Relaxed surfaces of BaNbO3 (Pm-3m)

Miller indices refer to the conventional cell with roughly a = 4.1 Å. A slab's termination, or an adsorbate's site, needn't be the most stable one. Unless it was free, the lattice is the bulk crystal's, which may come from another functional.

A (100) slab with O2 beyond the crystal's formula (Ba6Nb6O20), relaxed in PBEsol:
32
Lattice="4.0734 0 0 0 8.1468 0 0 0 28.0202" pbc="T T F"
Ba 0 0 7.967
O 2.037 1.709 8.038
O 2.037 6.438 8.038
Nb 2.037 2.075 9.819
Nb 2.037 6.072 9.819
O 0 2.009 10.002
O 2.037 4.073 10.013
O 0 6.138 10.002
O 2.037 0 10.138
Ba 0 0 11.946
Ba 0 4.073 11.91
O 2.037 2.061 12.03
O 2.037 6.086 12.03
O 2.037 0 14.01
O 0 2.043 14.01
Nb 2.037 2.044 14.01
O 2.037 4.073 14.01
O 0 6.104 14.01
Nb 2.037 6.103 14.01
O 2.037 2.061 15.99
O 2.037 6.086 15.99
Ba 0 0 16.074
Ba 0 4.073 16.11
O 2.037 0 17.882
O 0 2.009 18.018
O 2.037 4.073 18.007
O 0 6.138 18.018
Nb 2.037 2.075 18.201
Nb 2.037 6.072 18.201
O 2.037 1.709 19.982
O 2.037 6.438 19.982
Ba 0 0 20.053

A (100) slab with BaO beyond the crystal's formula (Ba4Nb3O10), relaxed in PBEsol:
17
Lattice="4.0734 0 0 0 4.0734 0 0 0 28.0202" pbc="T T F"
O 2.037 2.037 7.94
Ba 0 0 8.027
O 2.037 0 9.919
O 0 2.037 9.919
Nb 2.037 2.037 9.918
Ba 0 0 12.001
O 2.037 2.037 11.95
O 2.037 0 14.01
O 0 2.037 14.01
Nb 2.037 2.037 14.01
Ba 0 0 16.02
O 2.037 2.037 16.07
O 2.037 0 18.101
O 0 2.037 18.101
Nb 2.037 2.037 18.103
Ba 0 0 19.994
O 2.037 2.037 20.08

A (100) slab with Ba6O6 beyond the crystal's formula (Ba10Nb4O18), relaxed in PBEsol:
32
Lattice="5.7606 0 0 0 5.7606 0 0 0 32.0936" pbc="T T F"
Ba 0.111 2.062 9.384
Ba 2.769 5.165 9.384
O 2.641 1.934 9.559
O 0.24 5.294 9.559
O 5.748 2.187 11.946
O 2.893 5.04 11.946
Ba 2.879 2.172 12.078
Ba 0.002 5.055 12.078
O 1.44 0.733 14.008
O 4.32 0.733 14.016
Nb 5.758 2.175 14.008
O 1.44 3.614 14.019
O 4.321 3.614 14.03
Nb 2.882 5.052 14.008
Ba 2.881 2.173 16.047
O 5.76 2.17 16.047
Ba 0 5.055 16.047
O 2.881 5.057 16.047
O 1.443 0.737 18.07
O 4.319 0.735 18.083
Nb 0.003 2.174 18.086
O 1.437 3.617 18.068
O 4.322 3.615 18.081
Nb 2.877 5.055 18.086
Ba 2.884 2.168 20.019
Ba 5.757 5.048 20.019
O 0.019 2.17 20.147
O 2.861 5.048 20.147
O 3.151 1.887 22.529
O 5.49 4.768 22.53
Ba 5.646 2.252 22.711
Ba 2.995 5.133 22.711
